Relaxed surfaces of BaSrO4Na4 (P-3m1)

Miller indices refer to the conventional cell with roughly a = 3.8 Å, c = 12.6 Å. A slab's termination, or an adsorbate's site, needn't be the most stable one. Unless it was free, the lattice is the bulk crystal's, which may come from another functional.

A (0001) slab (1 Ba, 4 Na, 4 O and 1 Sr atoms), relaxed in r2SCAN with the first 4 atoms held:
10
Lattice="3.8286 0 0 -1.9143 3.3157 0 0 0 26.7639" pbc="T T F"
O 0 2.21 11.565
Na 1.914 1.105 12.401
Na 0 2.21 13.963
O 1.914 1.105 14.803
Na 0 2.21 7.893
O 1.914 1.105 8.742
Sr 0 0 10.15
Ba 0 0 16.415
O 0 2.21 18.023
Na 1.914 1.105 18.872

A (01-12) slab (4 Ba, 16 Na, 16 O and 4 Sr atoms), relaxed in r2SCAN:
40
Lattice="3.8286 0 0 0 14.1731 0 0 0 26.3922" pbc="T T F"
Na 1.914 4.098 7.947
Na 0 10.924 8.004
O 0 5.327 8.633
O 1.914 12.195 8.567
Ba 0 14.134 8.67
O 1.914 1.9 9.034
Sr 1.914 7.105 8.96
O 0 8.845 9.226
Na 0 3.177 9.62
Na 1.914 10.122 9.739
Na 0 5.581 10.917
Na 1.914 12.547 10.857
O 0 13.801 11.364
O 1.914 6.862 11.462
Ba 1.914 1.569 11.678
Sr 0 8.645 11.773
O 0 3.496 12.002
O 1.914 10.429 12.055
Na 1.914 4.724 12.616
Na 0 11.683 12.577
Na 1.914 7.144 13.815
Na 0 14.103 13.777
O 0 8.398 14.337
O 1.914 1.158 14.39
Sr 1.914 10.182 14.619
Ba 0 3.085 14.714
O 0 11.965 14.931
O 1.914 5.026 15.028
Na 0 6.28 15.535
Na 1.914 13.247 15.475
Na 0 8.705 16.654
Na 1.914 1.477 16.772
O 1.914 9.982 17.166
O 0 2.754 17.358
Sr 0 11.722 17.432
Ba 1.914 4.693 17.723
O 0 6.633 17.826
O 1.914 13.5 17.759
Na 0 0.556 18.445
Na 1.914 7.903 18.389

A (01-13) slab (4 Ba, 16 Na, 16 O and 4 Sr atoms), relaxed in r2SCAN with the first 17 atoms held:
40
Lattice="3.8286 0 0 -1.9143 15.9952 0 0 0 25.4267" pbc="T T F"
Ba 0 13.933 10.704
O 1.914 11.985 10.84
Na 1.914 1.232 10.911
Na 1.914 3.83 11.671
O 0 5.172 12.016
Sr 1.914 6.967 12.002
O 0 8.762 11.988
Na 1.914 10.104 12.334
Na 1.914 12.702 13.093
O 1.914 1.949 13.164
Ba 0 0 13.3
O 0 14.047 13.436
Na 0 3.293 13.508
Na 0 5.891 14.267
O 1.914 7.234 14.613
Sr 0 9.029 14.599
O 1.914 10.823 14.585
Na 1.914 8.467 7.92
Ba 1.914 11.69 8.043
O 0 13.532 8.168
Na 1.914 14.869 8.233
O 0 9.801 8.285
Na 0 1.964 9.118
O 1.914 3.212 9.507
Sr 0 5.012 9.501
O 1.914 6.71 9.491
Na 0 8.082 9.79
O 1.914 15.956 10.416
Na 0 10.669 10.491
Na 0 12.165 14.877
Na 0 14.776 15.641
O 0 3.995 15.71
O 0 0.183 15.954
Ba 1.914 2.061 15.952
Na 1.914 5.223 16.007
Na 1.914 8.156 16.96
O 0 9.431 17.026
Sr 1.914 11.133 17.07
O 0 12.942 17.053
Na 1.914 14.253 17.489

A (01-14) slab (5 Ba, 20 Na, 20 O and 5 Sr atoms), relaxed in r2SCAN:
50
Lattice="3.8286 0 0 0 18.2428 0 0 0 25.7305" pbc="T T F"
Na 0 3.05 7.898
O 1.914 1.729 8.014
Na 0 12.13 8.179
Ba 0 18.138 8.177
O 1.914 10.849 8.328
Na 0 6.171 8.485
Sr 0 9.197 8.534
Na 0 15.062 8.631
O 1.914 16.278 8.729
O 1.914 7.427 8.762
O 0 4.342 10.01
Na 1.914 5.692 10.323
O 0 13.323 10.273
Ba 1.914 2.421 10.481
Na 1.914 14.657 10.457
Sr 1.914 11.55 10.671
O 0 0.472 10.848
Na 1.914 17.374 10.756
Na 1.914 8.386 10.856
O 0 9.752 10.996
O 1.914 6.696 12.516
O 1.914 15.693 12.542
Na 0 17.082 12.639
Na 0 8.108 12.728
Ba 0 4.821 12.865
Sr 0 13.942 12.865
Na 0 1.534 13.003
Na 0 10.803 13.092
O 1.914 2.946 13.215
O 1.914 12.192 13.189
O 0 18.133 14.734
Na 1.914 1.256 14.874
O 0 9.17 14.883
Na 1.914 10.511 14.974
Sr 1.914 16.335 15.06
Ba 1.914 7.221 15.249
Na 1.914 13.227 15.273
Na 1.914 3.95 15.408
O 0 14.562 15.458
O 0 5.3 15.721
O 1.914 2.215 16.968
O 1.914 11.607 17.002
Na 0 12.823 17.099
Sr 0 0.445 17.197
Na 0 3.471 17.245
O 1.914 17.036 17.403
Ba 0 9.746 17.553
Na 0 15.755 17.552
O 1.914 7.913 17.716
Na 0 6.592 17.832

A (0001) slab (2 Ba, 8 Na, 8 O and 2 Sr atoms), relaxed in r2SCAN with the first 12 atoms held:
20
Lattice="3.8286 0 0 -1.9143 3.3157 0 0 0 39.29" pbc="T T F"
Na 1.914 1.105 12.401
Na 0 2.21 13.963
O 1.914 1.105 14.803
Ba 0 0 16.414
O 0 2.21 18.024
Na 1.914 1.105 18.864
Na 0 2.21 20.426
O 1.914 1.105 21.262
Sr 0 0 22.677
O 0 2.21 24.091
Na 1.914 1.105 24.927
Na 0 2.21 26.489
Na 0 2.21 7.893
O 1.914 1.105 8.742
Sr 0 0 10.15
O 0 2.21 11.565
O 1.914 1.105 27.329
Ba 0 0 28.941
O 0 2.21 30.549
Na 1.914 1.105 31.398
